Relaxed surfaces of SeGe3Te2 (P3m1)

Miller indices refer to the conventional cell with roughly a = 4.1 Å, c = 10.8 Å. A slab's termination, or an adsorbate's site, needn't be the most stable one. Unless it was free, the lattice is the bulk crystal's, which may come from another functional.

A (01-12) slab (15 Ge, 5 Se and 10 Te atoms), relaxed in r2SCAN with the first 6 atoms held:
30
Lattice="4.1034 0 0 0 13.0137 0 0 0 26.4866" pbc="T T F"
Se 2.052 1.953 13.084
Te 2.052 10.622 13.088
Te 2.052 6.169 13.164
Ge 0 8.056 13.347
Ge 0 12.514 13.269
Ge 0 3.633 13.403
Te 2.052 6.364 7.238
Te 2.052 1.934 7.275
Ge 0 8.209 7.403
Ge 0 3.76 7.493
Se 2.052 10.793 7.466
Ge 0 12.419 7.599
Ge 2.052 10.423 10.02
Ge 2.052 1.545 10.103
Ge 2.052 6 10.061
Te 0 8.511 10.164
Se 0 12.861 10.156
Te 0 4.087 10.253
Ge 2.052 1.677 16.2
Te 0 8.351 16.22
Ge 2.052 10.267 16.192
Te 0 12.772 16.187
Se 0 4.141 16.27
Ge 2.052 5.852 16.284
Ge 0 3.813 18.852
Se 2.052 6.272 18.927
Te 2.052 1.978 19.017
Ge 0 7.861 18.977
Ge 0 12.353 18.978
Te 2.052 10.54 19.082

A (11-20) slab (15 Ge, 5 Se and 10 Te atoms), relaxed in r2SCAN:
30
Lattice="7.1073 0 0 0 10.9015 0 0 0 22.4669" pbc="T T F"
Te 4.805 3.559 7.046
Te 2.467 7.325 7.091
Ge 6.93 5.04 7.232
Ge 4.594 8.845 7.349
Ge 2.19 1.223 7.408
Se 0.166 10.869 7.392
Ge 3.577 5.055 8.977
Ge 5.938 1.339 9.07
Te 1.278 3.336 9.094
Te 6.05 7.004 9.084
Ge 1.231 8.698 9.076
Se 3.758 10.557 9.129
Se 0.002 0.203 11.233
Ge 1.988 1.556 11.233
Te 4.765 3.662 11.233
Ge 6.868 5.214 11.233
Te 2.51 7.274 11.233
Ge 4.532 8.955 11.233
Se 3.758 10.557 13.337
Ge 5.938 1.339 13.397
Te 1.278 3.336 13.373
Te 6.05 7.004 13.383
Ge 1.231 8.698 13.391
Ge 3.577 5.055 13.49
Ge 2.19 1.223 15.059
Ge 4.594 8.845 15.118
Se 0.166 10.869 15.075
Ge 6.93 5.04 15.235
Te 4.805 3.559 15.421
Te 2.467 7.325 15.376

A (01-13) slab (15 Ge, 5 Se and 10 Te atoms), relaxed in r2SCAN with the first 10 atoms held:
30
Lattice="4.1034 0 0 -2.0517 15.2479 0 0 0 26.3034" pbc="T T F"
Ge 2.052 1.72 11.536
Se 0 0.01 11.551
Ge 0 12.889 12.211
Te 2.052 10.998 12.404
Ge 0 8.532 13.158
Te 2.052 6.645 13.347
Se 2.052 2.495 14.092
Ge 0 4.205 14.077
Ge 0 0.126 14.752
Te 0 13.483 14.945
Ge 0.003 7.829 7.388
Te 2.055 6.015 7.467
Ge 0.004 3.301 8.184
Te 2.057 1.509 8.447
Ge 2.051 14.35 9.164
Se 0.002 12.745 9.488
Ge 2.05 10.384 9.742
Te 0.002 8.487 10.12
Ge 2.051 6.011 10.416
Te 0.003 4.159 10.804
Ge 2.051 11.01 15.847
Te 0.002 9.138 16.078
Ge 2.047 6.657 16.447
Se 0 5.015 16.59
Ge 2.048 2.688 16.761
Te 0 0.946 17.406
Ge -0.004 13.628 17.772
Te 2.049 11.882 18.43
Ge -0.002 8.887 18.887
Se 2.05 7.312 18.984

A (0001) slab (3 Ge, 1 Se and 2 Te atoms), relaxed in r2SCAN with the first 2 atoms held:
6
Lattice="4.1034 0 0 -2.0517 3.5537 0 0 0 22.8708" pbc="T T F"
Se 0 0 10.772
Ge 0 2.369 12.005
Te 0 2.369 7.04
Ge 2.052 1.185 8.484
Te 2.052 1.185 14.358
Ge 0 0 15.833
